Relaxed point defects in AgAu6Sc7O14 (R-3)

Each is one defect in a periodic cell, named by the atoms that it adds and removes. Nearby atoms may have rearranged, and its site needn't be the most stable one. Unless it was free, the lattice is the bulk crystal's, which may come from another functional.

Au in place of one O atom (Ag4Au25O55Sc28, charge -3), loosely relaxed in r2SCAN:
112
Lattice="0 9.8647 6.1119 8.5431 -4.9323 6.1119 8.5431 4.9323 -6.1119" pbc="T T T"
O 8.566 4.939 -3.742
Sc 9.746 3.533 -2.971
Sc 6.719 4.58 -3.03
Sc 9.134 6.649 -2.794
O 10.968 2.085 -2.029
O 7.886 3.046 -2.028
O 4.856 4.219 -2.02
O 9.857 8.535 -2.011
O 10.502 5.231 -1.935
O 7.187 6.278 -1.88
Ag 8.533 0.074 -0.07
Au 5.473 1.077 -0.058
Au 6.679 9.58 -0.104
Au 9.141 11.444 -0.109
Au 2.356 2.089 0.011
Au 10.98 2.111 0.008
Au 7.929 3.146 0.003
Au 4.862 4.253 0.019
Au 13.458 4.271 -0.016
Ag 4.208 7.344 0.049
Au 9.811 8.475 0.008
Au 13.943 1.035 0.059
Au 10.446 5.291 0.078
Au 7.228 6.331 0.111
Ag 8.661 14.074 0.052
O 11.632 -1.029 2.04
O 8.596 0.113 2.007
O 5.456 1.102 1.969
O 10.966 2.143 2.04
O 7.955 3.257 2.034
O 13.395 4.242 2.04
O 1.947 5.311 2.048
O 9.757 8.446 2.039
O 6.66 9.487 1.951
O 12.174 10.601 2.047
O 9.164 11.635 1.963
O 6.073 12.708 2.009
O 3.01 -1.06 2.056
O 14.031 1.069 2.12
O 2.373 2.096 2.094
O 4.915 4.3 2.055
O 10.348 5.343 2.102
O 7.285 6.353 2.121
O 12.683 7.471 2.126
O 4.268 7.386 2.16
O 16.482 3 2.421
Sc 7.303 11.269 2.931
Sc 9.734 -1.346 3.008
Sc 6.753 -0.276 3.003
Sc 3.668 0.727 3.012
Sc 3.09 3.844 3.006
Sc 11.584 3.87 3.025
Sc 13.942 6.053 2.982
Sc 7.909 8.142 3.021
Sc 10.344 10.243 3.028
Sc 4.274 -2.428 3.073
Sc 12.796 -2.443 3.082
Sc 12.207 0.747 3.07
Sc 9.101 1.779 3.11
Sc 6.117 2.814 3.06
Sc 14.643 2.842 3.14
Sc 8.525 4.956 3.099
Sc 2.434 7.04 3.13
Sc 10.954 7.087 3.146
Sc 4.854 9.154 3.058
Sc 13.408 9.208 3.058
Sc 5.475 6.01 3.163
O 7.95 -1.608 3.857
O 0.498 6.648 3.93
O 8.504 9.89 3.947
O 10.982 -2.803 4.041
O 4.891 -0.661 4.046
O 7.294 1.479 3.981
O 4.288 2.468 4
O 15.248 4.756 3.956
O 14.68 7.762 3.973
O 5.51 10.923 4.017
O 10.402 0.399 4.054
O 12.764 2.514 4.056
O 9.76 3.567 4.077
O 6.713 4.583 4.114
O 3.652 5.608 4.118
O 12.202 5.646 4.068
O 9.094 6.749 4.084
O 6.121 7.812 4.098
O 3.035 8.853 4.083
O 11.541 8.874 4.094
O 13.932 10.949 4.106
Au 14.655 7.796 6.048
Au 8.055 -3.124 6.106
Au 10.501 0.395 6.099
Ag 4.313 2.474 6.118
Au 9.798 3.508 6.099
Au 3.656 5.636 6.138
Au 12.233 5.645 6.101
Au 9.13 6.759 6.114
Au 6.099 7.771 6.141
Au 3.023 8.843 6.125
Au 11.589 8.865 6.125
Au 6.667 4.638 6.161
Au 7.87 -0.522 6.252
Au 7.112 1.856 6.922
O 9.868 3.488 8.117
O 12.244 5.651 8.128
O 9.173 6.753 8.124
O 6.626 4.782 8.202
O 6.051 7.765 8.164
Sc 8.587 -0.105 8.976
Sc 7.942 3.301 9.062
Sc 10.362 5.327 9.089
Sc 7.339 6.424 9.39
O 8.61 4.909 9.948

Au in place of one O atom (Ag4Au25O55Sc28, charge +2, atomic moments summing to 0.9 μB), loosely relaxed in r2SCAN:
112
Lattice="0 9.8647 6.1119 8.5431 -4.9323 6.1119 8.5431 4.9323 -6.1119" pbc="T T T"
O 8.576 4.924 -4.014
Sc 6.77 4.564 -3.062
Sc 9.151 6.681 -3.056
Sc 9.764 3.53 -3.031
O 4.914 4.231 -2.099
O 10.988 2.093 -2.046
O 7.944 3.149 -1.995
O 10.425 5.302 -2.036
O 7.32 6.35 -2.04
O 9.744 8.465 -2.039
Au 14.1 1.044 -0.052
Au 4.901 4.279 -0.077
Au 5.543 1.036 0.004
Au 2.427 2.077 -0.01
Au 10.954 2.089 -0.014
Au 7.961 3.102 0.047
Au 13.382 4.189 -0.038
Au 10.393 5.296 -0.002
Au 7.315 6.342 -0.001
Ag 4.345 7.447 -0.034
Ag 12.233 7.671 0.041
Au 9.64 8.488 0
Au 6.701 9.495 -0.003
Au 9.16 11.656 -0.003
Ag 8.531 0.03 0.093
O 4.805 4.35 1.945
O 3.037 -1.071 2.024
O 11.576 -1.083 2.018
O 14.132 1.038 1.978
O 2.426 2.114 2.023
O 10.964 2.095 2.023
O 16.5 3.173 2.022
O 13.458 4.246 1.987
O 1.876 5.289 2.031
O 10.371 5.287 2.032
O 7.32 6.335 2.037
O 9.754 8.436 2.037
O 6.697 9.513 2.036
O 12.183 10.539 2.027
O 9.15 11.652 2.039
O 6.124 12.675 2.033
O 5.573 1.01 2.055
O 7.992 3.073 2.111
O 4.278 7.424 2.089
O 12.796 7.382 2.114
O 8.501 0.076 2.287
Sc 6.02 2.946 2.699
Sc 12.291 0.705 2.934
Sc 3.66 0.697 2.997
Sc 14.66 2.824 3.039
Sc 11.654 3.882 3.003
Sc 14.075 6.011 3.01
Sc 13.413 9.124 3.05
Sc 12.788 12.284 3.014
Sc 9.772 -1.402 3.112
Sc 6.683 -0.464 3.101
Sc 3.014 3.886 3.076
Sc 8.546 4.94 3.055
Sc 17.063 4.964 3.053
Sc 5.483 6.053 3.079
Sc 11.002 7.03 3.092
Sc 2.467 7.067 3.064
Sc 7.939 8.121 3.055
Sc 4.873 9.166 3.053
Sc 10.335 10.208 3.053
Sc 7.336 11.257 3.067
Sc 9.297 1.752 3.158
O 4.277 2.492 3.939
O 4.814 -0.777 4.039
O 12.838 2.451 3.954
O 6.674 4.554 3.974
O 8.538 9.858 4.044
O 14.046 10.908 4.029
O 10.996 -2.83 4.067
O 7.914 -1.861 4.078
O 10.592 0.315 4.09
O 9.828 3.571 4.066
O 15.249 4.557 4.073
O 3.662 5.631 4.078
O 12.217 5.595 4.072
O 0.643 6.71 4.069
O 9.134 6.68 4.076
O 6.117 7.778 4.084
O 14.663 7.772 4.073
O 3.033 8.84 4.071
O 11.565 8.82 4.076
O 5.49 10.935 4.076
Au 5.996 1.747 5.178
Au 8.295 1.13 5.879
Au 6.654 4.536 6.026
Au 7.915 -1.785 6.104
Au 10.735 0.262 6.127
Au 9.824 3.558 6.088
Au 12.214 5.6 6.103
Au 3.66 5.651 6.108
Au 9.146 6.723 6.106
Au 6.127 7.787 6.112
Au 14.67 7.769 6.107
Au 3.018 8.816 6.103
Au 11.556 8.802 6.104
O 9.796 3.51 8.112
O 6.675 4.537 8.07
O 12.209 5.637 8.137
O 9.17 6.747 8.135
O 6.106 7.757 8.145
O 7.344 1.391 8.215
Sc 7.932 3.142 9.113
Sc 10.355 5.286 9.15
Sc 7.331 6.268 9.092
Sc 12.827 7.392 9.141
O 8.538 4.923 10.08
Ag 8.547 4.915 12.2

Au in place of one O atom (Ag4Au25O55Sc28, charge -2, atomic moments summing to 0.7 μB), loosely relaxed in r2SCAN:
112
Lattice="0 9.8647 6.1119 8.5431 -4.9323 6.1119 8.5431 4.9323 -6.1119" pbc="T T T"
O 8.563 4.893 -3.832
Sc 9.751 3.517 -2.955
Sc 6.714 4.569 -3.033
Sc 9.139 6.63 -2.873
O 10.974 2.074 -2.028
O 7.887 3.06 -2.026
O 4.858 4.21 -2.03
O 9.869 8.495 -2.006
O 10.47 5.236 -1.947
O 7.226 6.26 -1.911
Ag 8.547 0.082 -0.077
Au 5.472 1.079 -0.06
Au 6.678 9.575 -0.089
Au 9.136 11.491 -0.085
Au 2.374 2.1 -0.001
Au 10.976 2.105 0.013
Au 7.926 3.151 0.008
Au 4.866 4.251 0.007
Au 13.421 4.257 -0.018
Ag 4.216 7.351 0.043
Ag 12.795 7.408 -0.003
Au 9.811 8.462 0.015
Au 13.95 1.039 0.052
Au 10.43 5.285 0.074
Au 7.252 6.319 0.09
Ag 8.681 14.196 0.061
O 11.632 -1.032 2.027
O 8.597 0.117 1.998
O 5.45 1.101 1.967
O 10.965 2.135 2.048
O 7.956 3.253 2.041
O 13.391 4.229 2.04
O 4.916 4.295 2.043
O 9.763 8.438 2.043
O 6.663 9.486 1.961
O 12.185 10.592 2.036
O 9.166 11.646 1.97
O 6.082 12.703 1.99
O 3.009 -1.065 2.059
O 14.035 1.06 2.109
O 2.384 2.084 2.074
O 1.905 5.297 2.053
O 10.355 5.332 2.101
O 7.294 6.351 2.106
O 4.264 7.389 2.148
O 12.702 7.458 2.117
O 16.489 3.033 2.418
Sc 7.307 11.265 2.943
Sc 9.731 -1.35 2.981
Sc 6.753 -0.275 2.99
Sc 3.674 0.72 3.026
Sc 3.097 3.84 2.988
Sc 11.583 3.861 3.04
Sc 0.063 4.815 2.993
Sc 13.94 6.032 2.974
Sc 7.914 8.135 3.026
Sc 13.415 9.202 3.044
Sc 10.353 10.234 3.021
Sc 4.276 -2.437 3.068
Sc 12.798 -2.447 3.061
Sc 12.203 0.736 3.071
Sc 9.1 1.774 3.116
Sc 6.119 2.811 3.058
Sc 14.644 2.829 3.129
Sc 8.528 4.955 3.099
Sc 5.477 6.007 3.142
Sc 2.44 7.039 3.105
Sc 10.96 7.079 3.142
Sc 4.859 9.153 3.059
O 7.956 -1.598 3.845
O 8.513 9.89 3.943
O 10.984 -2.795 4.038
O 4.888 -0.672 4.046
O 7.29 1.47 3.982
O 4.285 2.469 3.997
O 15.238 4.748 3.975
O 0.511 6.67 3.964
O 14.688 7.75 3.975
O 5.509 10.927 4.014
O 10.395 0.378 4.063
O 12.775 2.497 4.056
O 9.761 3.561 4.087
O 6.707 4.593 4.115
O 3.648 5.604 4.1
O 12.215 5.643 4.071
O 9.105 6.745 4.092
O 6.12 7.803 4.093
O 3.039 8.836 4.095
O 11.558 8.867 4.083
O 13.944 10.937 4.104
Au 14.657 7.777 6.041
Au 8.041 -2.977 6.096
Au 10.462 0.367 6.106
Au 9.791 3.514 6.111
Au 3.653 5.629 6.124
Au 12.225 5.635 6.107
Au 9.133 6.74 6.126
Au 6.099 7.776 6.137
Au 3.036 8.824 6.133
Au 11.594 8.861 6.113
Au 6.666 4.703 6.162
Au 7.768 -0.423 6.343
Au 7.088 1.998 6.86
O 9.85 3.51 8.136
O 12.225 5.639 8.137
O 9.158 6.708 8.144
O 6.663 4.776 8.207
O 6.054 7.756 8.163
Sc 7.954 3.302 9.094
Sc 10.368 5.322 9.133
Sc 7.342 6.436 9.391
O 8.602 4.895 10.051

Au in place of one Sc atom (Ag4Au25O56Sc27, charge -2), loosely relaxed in r2SCAN:
112
Lattice="0 9.8647 6.1119 8.5431 -4.9323 6.1119 8.5431 4.9323 -6.1119" pbc="T T T"
O 8.542 4.934 -4.021
Sc 9.758 3.533 -3.065
Sc 6.722 4.583 -3.06
Sc 9.148 6.684 -3.055
O 10.978 2.112 -2.062
O 7.933 3.164 -2.084
O 4.881 4.232 -2.059
O 10.381 5.286 -2.082
O 7.313 6.348 -2.078
O 9.767 8.454 -2.059
Au 7.904 3.036 -0.062
Au 10.5 5.326 -0.06
Au 7.237 6.423 -0.056
Ag 0.001 0.003 0.002
Au 5.495 1.031 -0.011
Au 14.056 1.057 -0.014
Au 2.428 2.097 -0.012
Au 10.967 2.097 -0.026
Au 13.446 4.247 -0.012
Au 4.874 4.254 -0.023
Ag 4.282 7.394 -0.006
Ag 12.81 7.394 -0.002
Au 9.794 8.451 -0.024
Au 6.69 9.518 -0.012
Au 9.146 11.645 -0.014
O 7.829 2.848 1.922
O 10.689 5.359 1.926
O 7.117 6.564 1.931
O 3.047 -1.077 2.034
O 11.593 -1.068 2.044
O 5.487 1.002 2.025
O 14.052 1.034 2.013
O 2.412 2.108 2.016
O 10.963 2.088 2.003
O 16.496 3.174 2.037
O 4.872 4.258 2.007
O 13.473 4.251 2.024
O 1.825 5.291 2.042
O 9.798 8.451 2.004
O 6.669 9.54 2.026
O 12.215 10.571 2.044
O 9.162 11.652 2.014
O 6.088 12.697 2.038
O 8.547 -0.042 2.126
O 4.238 7.411 2.123
O 12.845 7.422 2.127
Sc 3.673 0.714 3.021
Sc 12.206 0.725 3.043
Sc 6.102 2.837 3.035
Sc 14.631 2.821 3.018
Sc 3.067 3.863 3.041
Sc 11.577 3.867 3.026
Sc 7.951 8.09 3.025
Sc 10.354 10.209 3.041
Sc 7.326 11.261 3.024
Sc 12.814 -2.465 3.053
Sc 9.762 -1.394 3.08
Sc 6.73 -0.342 3.067
Sc 9.135 1.771 3.068
Sc 0.003 4.93 3.052
Au 8.551 4.904 3.123
Sc 5.514 6.001 3.071
Sc 14.016 6.001 3.066
Sc 2.458 7.039 3.08
Sc 10.981 7.024 3.075
Sc 4.88 9.136 3.067
Sc 13.414 9.148 3.08
O 4.238 2.44 3.98
O 12.853 2.453 3.977
O 8.535 9.905 3.977
O 10.997 -2.832 4.069
O 7.923 -1.788 4.089
O 4.87 -0.709 4.06
O 10.416 0.321 4.079
O 7.292 1.416 4.104
O 15.263 4.572 4.059
O 3.614 5.615 4.078
O 12.212 5.604 4.103
O 0.593 6.688 4.067
O 6.126 7.777 4.101
O 14.671 7.755 4.091
O 3.033 8.827 4.088
O 11.598 8.86 4.078
O 5.493 10.931 4.059
O 14.037 10.941 4.066
O 10.004 3.262 4.189
O 6.373 4.506 4.187
O 9.249 7.017 4.183
Au 7.946 -1.78 6.118
Au 10.401 0.341 6.114
Au 7.297 1.418 6.133
Au 3.641 5.622 6.115
Au 12.219 5.607 6.133
Au 6.122 7.772 6.132
Au 14.662 7.769 6.119
Au 3.032 8.81 6.116
Au 11.593 8.834 6.116
Ag 8.54 9.863 6.108
Au 9.869 3.422 6.172
Au 6.576 4.538 6.168
Au 9.183 6.823 6.168
O 7.32 1.411 8.172
O 9.77 3.518 8.19
O 6.706 4.575 8.188
O 12.203 5.632 8.17
O 9.153 6.701 8.188
O 6.107 7.75 8.171
Sc 7.938 3.184 9.173
Sc 10.359 5.284 9.17
Sc 7.331 6.328 9.172
Sc 4.269 7.398 9.163
O 8.544 4.932 10.137

Au in place of one Sc atom (Ag4Au25O56Sc27, charge -1, atomic moments summing to 1 μB), relaxed in r2SCAN:
112
Lattice="0 9.8647 6.1119 8.5431 -4.9323 6.1119 8.5431 4.9323 -6.1119" pbc="T T T"
O 8.52 4.918 -4.013
Sc 9.75 3.518 -3.075
Sc 9.137 6.674 -3.064
Sc 6.724 4.568 -3.022
O 10.974 2.103 -2.06
O 10.38 5.274 -2.116
O 9.756 8.447 -2.058
O 7.936 3.131 -2.043
O 4.865 4.23 -2.048
O 7.318 6.34 -2.026
Au 10.556 5.328 -0.105
Ag 0 0 -0.001
Au 5.518 1.046 -0.012
Au 14.062 1.062 0.012
Au 2.413 2.101 -0.031
Au 10.956 2.095 -0.023
Au 7.923 3.129 -0.01
Au 13.472 4.245 -0.02
Au 4.862 4.255 -0.01
Au 7.294 6.334 0.008
Ag 4.273 7.397 -0.002
Au 9.781 8.436 -0.019
Au 6.701 9.487 -0.001
Au 9.146 11.637 -0.017
O 10.825 5.387 1.859
O 3.041 -1.098 2.016
O 11.59 -1.06 2.044
O 5.51 1.026 2.021
O 14.067 1.033 2.044
O 2.395 2.112 1.998
O 10.955 2.102 2.013
O 7.876 3.082 2.01
O 16.482 3.166 2.046
O 13.513 4.24 2.023
O 4.86 4.259 2.02
O 1.816 5.288 2.031
O 7.232 6.37 2.031
O 9.786 8.429 2.018
O 6.686 9.49 2.035
O 9.148 11.63 2.016
O 8.544 0.006 2.117
O 4.263 7.396 2.119
O 12.881 7.447 2.134
O 12.222 10.558 2.059
O 6.101 12.685 2.059
Sc 3.659 0.705 2.973
Sc 12.214 0.728 3.035
Sc 3.045 3.857 3.043
Sc 11.62 3.888 2.972
Sc 2.446 7.046 3.041
Sc 11.03 7.022 3.03
Sc 7.95 8.089 3.037
Sc 10.362 10.203 3.031
Sc 7.327 11.242 3.038
Sc 9.76 -1.38 3.07
Sc 6.724 -0.339 3.077
Sc 9.135 1.774 3.069
Sc 6.057 2.838 3.076
Sc 14.641 2.816 3.066
Sc 0 4.931 3.054
Au 8.543 4.931 3.051
Sc 5.466 5.977 3.135
Sc 14.04 6.007 3.065
Sc 4.874 9.132 3.073
Sc 13.428 9.158 3.133
O 10.985 -2.824 4.049
O 4.864 -0.696 4.048
O 4.206 2.416 3.972
O 12.823 2.466 3.987
O 8.543 9.855 3.99
O 7.938 -1.768 4.09
O 10.4 0.373 4.071
O 7.301 1.433 4.091
O 9.853 3.493 4.076
O 15.27 4.575 4.076
O 3.573 5.623 4.085
O 12.226 5.603 4.09
O 0.605 6.696 4.06
O 9.21 6.781 4.097
O 6.132 7.761 4.097
O 14.691 7.751 4.11
O 3.02 8.829 4.063
O 11.576 8.836 4.085
O 5.496 10.922 4.062
O 14.045 10.961 4.091
O 6.26 4.475 4.246
Au 7.944 -1.776 6.124
Au 10.389 0.375 6.107
Au 7.309 1.426 6.127
Ag 4.273 2.463 6.109
Au 9.799 3.527 6.1
Au 3.618 5.618 6.127
Au 12.229 5.607 6.119
Au 9.167 6.736 6.117
Au 6.134 7.768 6.133
Au 14.676 7.76 6.138
Au 3.027 8.801 6.095
Au 11.569 8.817 6.118
Ag 8.543 9.863 6.11
Au 6.534 4.533 6.211
O 9.768 3.523 8.133
O 9.15 6.731 8.15
O 7.33 1.416 8.166
O 6.706 4.588 8.221
O 12.222 5.631 8.157
O 6.112 7.759 8.17
Sc 10.361 5.294 9.13
Sc 7.949 3.19 9.172
Sc 7.338 6.342 9.182
Sc 4.271 7.397 9.166
Sc 12.814 7.398 9.165
O 8.567 4.944 10.123

Sc in place of one Ag atom (Ag7Au48O112Sc57, charge +2), relaxed in r2SCAN:
224
Lattice="-8.5431 4.9323 12.2239 -8.5431 -4.9323 -12.2239 0 -9.8647 12.2239" pbc="T T T"
O -8.543 -4.932 -10.232
O -9.152 -6.704 -8.146
O -6.704 -4.574 -8.146
O -9.772 -3.519 -8.147
Au -9.146 -6.711 -6.1
Au -6.7 -4.566 -6.1
Au -9.779 -3.521 -6.1
Ag -4.271 -2.466 -6.112
O -9.144 -6.701 -4.064
O -6.71 -4.569 -4.064
O -9.773 -3.528 -4.064
O -8.548 -9.878 -3.985
O -12.824 -2.456 -3.984
O -4.258 -2.464 -3.984
Sc -11.002 -7.039 -3.079
Sc -5.489 -6.009 -3.078
Sc -9.137 -1.75 -3.079
Sc -7.945 -8.115 -3.029
Sc -8.543 -4.933 -3.05
Sc -11.597 -3.859 -3.03
Sc -6.086 -2.824 -3.029
O -9.157 -11.686 -2.014
O -6.685 -9.513 -2.027
O -9.79 -8.44 -2.024
O -7.314 -6.34 -2.046
O -10.375 -5.293 -2.046
O -13.437 -4.251 -2.028
O -4.881 -4.26 -2.024
O -7.938 -3.165 -2.046
O -10.956 -2.098 -2.024
O -2.386 -2.089 -2.015
O -14.083 -1.023 -2.015
O -5.504 -1.034 -2.028
Au -9.134 -11.734 0.011
Au -6.692 -9.501 0.007
Au -9.782 -8.458 0.009
Ag -4.272 -7.399 0
Au -7.296 -6.351 -0.009
Au -10.395 -5.302 -0.009
Au -13.423 -4.251 0.007
Au -4.868 -4.245 0.009
Au -7.939 -3.144 -0.009
Au -10.974 -2.094 0.009
Au -2.354 -2.049 0.01
Au -14.136 -1.019 0.01
Au -5.51 -1.045 0.007
Sc -17.083 -0.001 0
Ag -8.543 0 0
O -9.132 -11.657 2.036
O -6.712 -9.503 2.042
O -9.769 -8.469 2.043
O -7.295 -6.362 2.025
O -10.405 -5.298 2.025
O -13.416 -4.232 2.042
O -4.866 -4.226 2.043
O -7.928 -3.137 2.026
O -10.992 -2.102 2.043
O -2.424 -2.082 2.035
O -14.072 -1.06 2.036
O -5.499 -1.062 2.043
O -12.812 -7.403 2.119
O -4.268 -7.395 2.119
O -8.548 0 2.12
Sc -11.001 -11.972 3.037
Sc -5.482 -10.926 3.026
Sc -9.141 -6.679 3.03
Sc -15.263 -4.587 3.025
Sc -6.73 -4.577 3.03
Sc -9.756 -3.541 3.03
Sc -1.217 -3.542 3.037
Sc -13.41 0.716 3.037
Sc -4.883 0.715 3.027
Sc -7.932 -13.023 3.133
Sc -8.539 -9.853 3.052
Sc -11.596 -8.792 3.083
Sc -6.084 -7.746 3.082
Sc -12.209 -5.655 3.082
Sc -3.674 -5.647 3.083
Sc -12.806 -2.475 3.051
Sc -4.283 -2.469 3.051
Sc -15.854 -1.417 3.135
Sc -7.335 -1.396 3.082
Sc -10.358 -0.359 3.084
Sc -1.841 -0.359 3.131
O -8.542 -4.933 3.99
O -7.312 -11.268 4.063
O -10.361 -10.24 4.06
O -13.426 -9.199 4.082
O -4.886 -9.195 4.082
O -7.94 -8.103 4.061
O -10.949 -7.039 4.085
O -2.406 -7.028 4.082
O -14.062 -5.968 4.082
O -5.514 -5.964 4.084
O -11.589 -3.868 4.061
O -3.037 -3.854 4.06
O -14.645 -2.83 4.064
O -6.098 -2.826 4.061
O -9.163 -1.795 4.085
O -12.229 -0.704 4.06
O -3.67 -0.699 4.063
O -6.68 0.365 4.083
O -9.795 1.43 4.082
Au -7.293 -11.285 6.106
Au -10.391 -10.242 6.101
Au -13.419 -9.192 6.118
Au -4.868 -9.188 6.122
Au -7.933 -8.08 6.101
Au -10.962 -7.034 6.123
Au -2.415 -7.026 6.118
Au -14.063 -5.987 6.122
Au -5.511 -5.978 6.122
Ag -8.543 -4.932 6.112
Ag 0 -4.932 6.111
Au -11.574 -3.886 6.101
Au -3.021 -3.878 6.101
Au -14.669 -2.839 6.106
Au -6.122 -2.831 6.101
Au -9.151 -1.785 6.123
Au -12.217 -0.677 6.102
Au -3.666 -0.673 6.105
Au -6.694 0.377 6.122
Au -9.792 1.421 6.118
Ag -4.271 2.466 6.112
O -7.29 -11.295 8.141
O -10.406 -10.23 8.141
O -7.922 -8.07 8.138
O -11.571 -3.901 8.139
O -3.024 -3.897 8.141
O -14.679 -2.837 8.141
O -6.136 -2.826 8.138
O -12.2 -0.67 8.141
O -3.66 -0.666 8.141
O -13.415 -9.166 8.16
O -4.856 -9.161 8.163
O -10.987 -7.039 8.163
O -2.44 -7.035 8.159
O -14.048 -6.011 8.164
O -5.497 -5.996 8.162
O -8.543 -4.933 8.233
O -9.145 -1.763 8.163
O -6.724 0.375 8.164
O -9.773 1.403 8.16
Sc -15.243 -9.507 9.09
Sc -6.727 -9.506 9.14
Sc -9.75 -8.469 9.141
Sc -1.231 -8.449 9.092
Sc -13.411 -4.218 9.141
Sc -4.876 -4.21 9.142
Sc -11.001 -2.118 9.141
Sc -5.489 -1.073 9.14
Sc -9.154 3.158 9.09
Sc -12.202 -10.581 9.197
Sc -3.676 -10.581 9.186
Sc -12.802 -7.396 9.172
Sc -4.279 -7.39 9.171
Sc -15.868 -6.323 9.186
Sc -7.329 -6.324 9.193
Sc -10.354 -5.288 9.194
Sc -1.822 -5.278 9.197
Sc -7.944 -3.186 9.193
Sc -8.546 -0.012 9.172
Sc -11.604 1.061 9.198
Sc -6.084 2.107 9.187
O -8.538 -9.865 10.104
O -12.817 -2.47 10.105
O -4.273 -2.462 10.104
O -11.586 -8.803 10.181
O -3.014 -8.805 10.187
O -14.661 -7.784 10.188
O -6.093 -7.763 10.18
O -9.157 -6.728 10.198
O -12.218 -5.639 10.181
O -3.669 -5.633 10.181
O -6.68 -4.567 10.198
O -9.79 -3.503 10.198
O -7.316 -1.396 10.18
O -10.373 -0.362 10.182
O -7.953 1.792 10.188
Au -11.575 -8.82 12.216
Au -2.951 -8.845 12.213
Au -14.731 -7.816 12.213
Au -6.111 -7.771 12.214
Au -9.147 -6.721 12.233
Au -12.217 -5.621 12.214
Au -3.662 -5.615 12.216
Au -6.69 -4.564 12.233
Au -9.79 -3.514 12.233
Ag -4.271 -2.466 12.224
Au -7.302 -1.407 12.214
Au -10.393 -0.364 12.216
Au -7.951 1.868 12.213
O -3.003 -8.842 14.238
O -14.699 -7.776 14.237
O -6.129 -7.767 14.247
O -12.204 -5.605 14.247
O -7.295 -1.425 14.247
O -7.928 1.821 14.238
O -11.581 -8.832 14.251
O -9.147 -6.7 14.27
O -3.648 -5.614 14.251
O -6.71 -4.572 14.269
O -9.771 -3.526 14.269
O -10.4 -0.352 14.25
Sc -7.948 -8.115 15.302
Sc -11 -7.041 15.252
Sc -5.488 -6.006 15.253
Sc -8.543 -4.933 15.273
Sc -11.596 -3.856 15.302
Sc -6.084 -2.826 15.302
Sc -9.14 -1.75 15.253
O -12.828 -7.401 16.208
O -4.262 -7.409 16.208
O -8.537 0.013 16.208
O -7.312 -6.337 16.288
O -10.375 -5.296 16.288
O -7.941 -3.164 16.288
Au -7.306 -6.344 18.324
Au -10.385 -5.299 18.324
Au -7.939 -3.154 18.324
O -7.314 -6.346 20.37
O -10.381 -5.291 20.369
O -7.934 -3.161 20.369
O -8.543 -4.933 22.455
